Relaxed surfaces of ScHI2 (P63/mmc)

Miller indices refer to the conventional cell with roughly a = 3.8 Å, c = 15.1 Å. A slab's termination, or an adsorbate's site, needn't be the most stable one. Unless it was free, the lattice is the bulk crystal's, which may come from another functional.

A (0001) slab (2 H, 4 I and 2 Sc atoms), relaxed in r2SCAN+rVV10:
8
Lattice="3.7913 0 0 -1.8957 3.2834 0 0 0 26.4837" pbc="T T F"
I 0 2.189 7.428
Sc 0 0 9.441
H 1.896 1.094 9.443
I 0 2.189 11.456
I 1.896 1.094 15.028
Sc 0 0 17.042
H 0 2.189 17.04
I 1.896 1.094 19.056

A (0001) slab (4 H, 8 I and 4 Sc atoms), relaxed in r2SCAN+rVV10 with the first 8 atoms held:
16
Lattice="3.7913 0 0 -1.8957 3.2834 0 0 0 41.5902" pbc="T T F"
I 1.896 1.094 15.003
Sc 0 0 17.018
H 0 2.189 17.018
I 1.896 1.094 19.034
I 0 2.189 22.557
Sc 0 0 24.572
H 1.896 1.094 24.572
I 0 2.189 26.587
I 0 2.189 7.428
Sc 0 0 9.441
H 1.896 1.094 9.443
I 0 2.189 11.456
I 1.896 1.094 30.134
Sc 0 0 32.149
H 0 2.189 32.147
I 1.896 1.094 34.162
